Relaxed structures: P21/m MoTe2(001) on P63/mmc Tm(0001)

2 cells of MoTe2(001) on 4 of Tm(0001), with [1-10] along [11-20]; the film is strained by +1.5% and −2.9% in the plane and +1.4% along its normal. The learned potential PET-MAD placed the film on the substrate, for up to three pairs of terminations. DFT then relaxed up to 6 Å on each side of the interface, with the rest of the substrate held and the rest of the film rigid, and the same atoms of each slab alone.

The strained slab of P21/m MoTe2(001) alone (8 Mo and 16 Te atoms), relaxed in r2SCAN+rVV10:
24
Lattice="7.0957 0 0 -3.5479 6.1451 0 0 0 25.6" pbc="T T F"
Te 1.469 2.867 7.103
Te -0.307 5.937 7.108
Te 5.048 2.884 7.691
Te 3.276 5.96 7.686
Mo 1.835 1.035 9.053
Mo 0.063 4.1 9.054
Mo 4.637 0.591 9.276
Mo 2.86 3.672 9.275
Te -0.35 1.813 10.633
Te -2.123 4.889 10.628
Te 3.225 1.829 11.225
Te 1.447 4.899 11.23
Te 0.317 0.15 14.255
Te -1.457 3.223 14.255
Te 3.845 0.139 14.83
Te 2.071 3.211 14.83
Mo -0.03 1.994 16.211
Mo -1.804 5.067 16.211
Mo 4.25 2.425 16.418
Mo 2.476 5.497 16.418
Te 2.146 1.205 17.829
Te 0.372 4.277 17.829
Te 5.671 1.198 18.376
Te 3.897 4.271 18.376

The interface (8 Mo, 16 Te and 20 Tm atoms), relaxed in r2SCAN+rVV10:
44
Lattice="7.0957 0 0 -3.5479 6.1451 0 0 0 38.4" pbc="T T F"
Tm 1.775 1.011 6.854
Tm 5.322 1.011 6.854
Tm 0.001 4.083 6.854
Tm 3.549 4.083 6.854
Tm 0 2.046 9.64
Tm 3.548 2.046 9.64
Tm -1.773 5.118 9.64
Tm 1.775 5.118 9.64
Tm 1.774 1.024 12.538
Tm 5.322 1.024 12.538
Tm 0 4.097 12.538
Tm 3.548 4.097 12.538
Tm -0.001 2.067 15.25
Tm 3.546 2.082 15.271
Tm -1.776 5.128 15.303
Tm 1.774 5.129 15.302
Tm 1.759 1.11 17.978
Tm 5.329 1.108 17.977
Tm -0.003 4.017 18.045
Tm 3.542 4.082 18.115
Te 3.543 0.003 20.085
Te -0.001 0.131 20.235
Te 1.808 3.107 20.587
Te 5.281 3.099 20.575
Mo 1.937 0.7 22.104
Mo 5.153 0.695 22.1
Mo -0.019 4.555 22.212
Mo 3.562 4.598 22.263
Te -0.007 2.077 23.574
Te 3.55 2.174 23.736
Te -1.75 5.194 24.199
Te 1.745 5.18 24.184
Te 1.768 2.421 27.293
Te 5.316 2.421 27.293
Te -0.002 5.522 27.868
Te 3.546 5.522 27.868
Mo -0.002 1.806 29.25
Mo 3.546 1.806 29.25
Mo -1.769 4.028 29.457
Mo 1.779 4.028 29.457
Te 1.778 0.308 30.862
Te 5.325 0.308 30.862
Te 0.003 3.408 31.417
Te 3.551 3.408 31.417

The strained slab of P21/m MoTe2(001) alone (8 Mo and 16 Te atoms), relaxed in r2SCAN+rVV10:
24
Lattice="7.0957 0 0 -3.5479 6.1451 0 0 0 25.6" pbc="T T F"
Te -0.034 0.378 7.105
Te 3.514 0.381 7.11
Te -1.806 3.414 7.688
Te 1.739 3.416 7.692
Mo 1.736 0.979 9.056
Mo 5.29 0.978 9.055
Mo -0.037 4.918 9.278
Mo 3.518 4.917 9.276
Te -0.035 2.481 10.634
Te 3.515 2.478 10.629
Te -1.807 5.526 11.231
Te 1.741 5.522 11.227
Te 1.735 2.726 14.257
Te 5.283 2.726 14.257
Te -0.034 5.827 14.833
Te 3.514 5.827 14.833
Mo -0.035 2.111 16.214
Mo 3.513 2.111 16.214
Mo -1.802 4.333 16.422
Mo 1.746 4.333 16.422
Te 1.745 0.613 17.826
Te 5.293 0.613 17.826
Te -0.03 3.713 18.381
Te 3.518 3.713 18.381
